Relaxed surfaces of InTe3Y4 (Pm-3m)

Miller indices refer to the conventional cell with roughly a = 6.2 Å. A slab's termination, or an adsorbate's site, needn't be the most stable one. Unless it was free, the lattice is the bulk crystal's, which may come from another functional.

A (100) slab (3 In, 9 Te and 12 Y atoms), relaxed in r2SCAN with the first 8 atoms held:
24
Lattice="6.1835 0 0 0 6.1835 0 0 0 30.7588" pbc="T T F"
In 0 0 13.834
Y 3.092 0 13.834
Y 0 3.092 13.834
Te 3.092 3.092 13.834
Y 0 0 16.925
Te 3.092 0 16.925
Te 0 3.092 16.925
Y 3.092 3.092 16.925
Te 3.092 3.092 7.472
In 0 0 7.601
Y 3.092 0 7.774
Y 0 3.092 7.774
Y 3.092 3.092 10.639
Y 0 0 10.733
Te 3.092 0 10.78
Te 0 3.092 10.78
Te 3.092 3.092 19.923
In 0 0 19.962
Y 3.092 0 20.11
Y 0 3.092 20.11
Y 0 0 22.859
Y 3.092 3.092 22.865
Te 3.092 0 23.375
Te 0 3.092 23.375

A (110) slab (3 In, 9 Te and 12 Y atoms), relaxed in r2SCAN:
24
Lattice="6.1835 0 0 0 8.7448 0 0 0 28.4172" pbc="T T F"
Te 3.092 6.658 7.516
Y 0 6.52 8.053
Te 0 0.199 9.722
In 0 4.23 9.823
Y 3.092 4.605 9.895
Y 3.092 8.475 9.984
Te 3.092 2.197 11.844
Y 0 6.564 11.924
Y 0 2.144 12.106
Te 3.092 6.527 12.226
Y 3.092 0.161 14.209
Y 3.092 4.159 14.209
Te 0 4.434 14.209
In 0 8.69 14.209
Te 3.092 6.527 16.191
Y 0 2.144 16.311
Y 0 6.564 16.493
Te 3.092 2.197 16.574
Y 3.092 8.475 18.433
Y 3.092 4.605 18.522
In 0 4.23 18.594
Te 0 0.199 18.696
Y 0 6.52 20.364
Te 3.092 6.658 20.902

A (310) slab (6 In, 18 Te and 24 Y atoms), relaxed in r2SCAN with the first 16 atoms held:
48
Lattice="6.1835 0 0 0 19.554 0 0 0 26.0547" pbc="T T F"
Y 0 4.888 11.561
Te 3.092 4.888 11.561
Y 0 14.665 11.561
Te 3.092 14.665 11.561
In 0 1.955 12.538
Y 3.092 1.955 12.538
Te 0 11.732 12.538
Y 3.092 11.732 12.538
Y 0 8.799 13.516
Te 3.092 8.799 13.516
Y 0 18.576 13.516
Te 3.092 18.576 13.516
Te 0 5.866 14.494
Y 3.092 5.866 14.494
In 0 15.643 14.494
Y 3.092 15.643 14.494
Te 3.092 6.703 7.456
Te 3.092 16.604 7.549
Y 0 16.307 7.872
Y 0 6.658 7.976
Te 0 3.74 8.398
In 0 13.519 8.588
Y 3.092 13.699 8.735
Y 3.092 3.938 8.812
Te 3.092 0.937 9.398
Te 3.092 10.739 9.522
Y 0 10.723 9.729
Y 0 1.07 9.81
Y 3.092 7.814 10.484
Te 0 17.635 10.542
Y 3.092 17.625 10.541
In 0 7.824 10.624
Te 3.092 2.934 15.446
Te 3.092 12.683 15.41
Y 0 2.908 15.514
Y 0 12.748 15.562
Y 3.092 9.758 16.329
Y 3.092 19.543 16.276
In 0 9.793 16.535
Te 0 0.013 16.589
Y 0 16.572 17.231
Y 0 6.847 17.31
Te 3.092 6.979 17.521
Te 3.092 16.851 17.656
Y 3.092 13.951 18.047
Y 3.092 4.103 18.208
In 0 3.973 18.465
Te 0 13.804 18.602
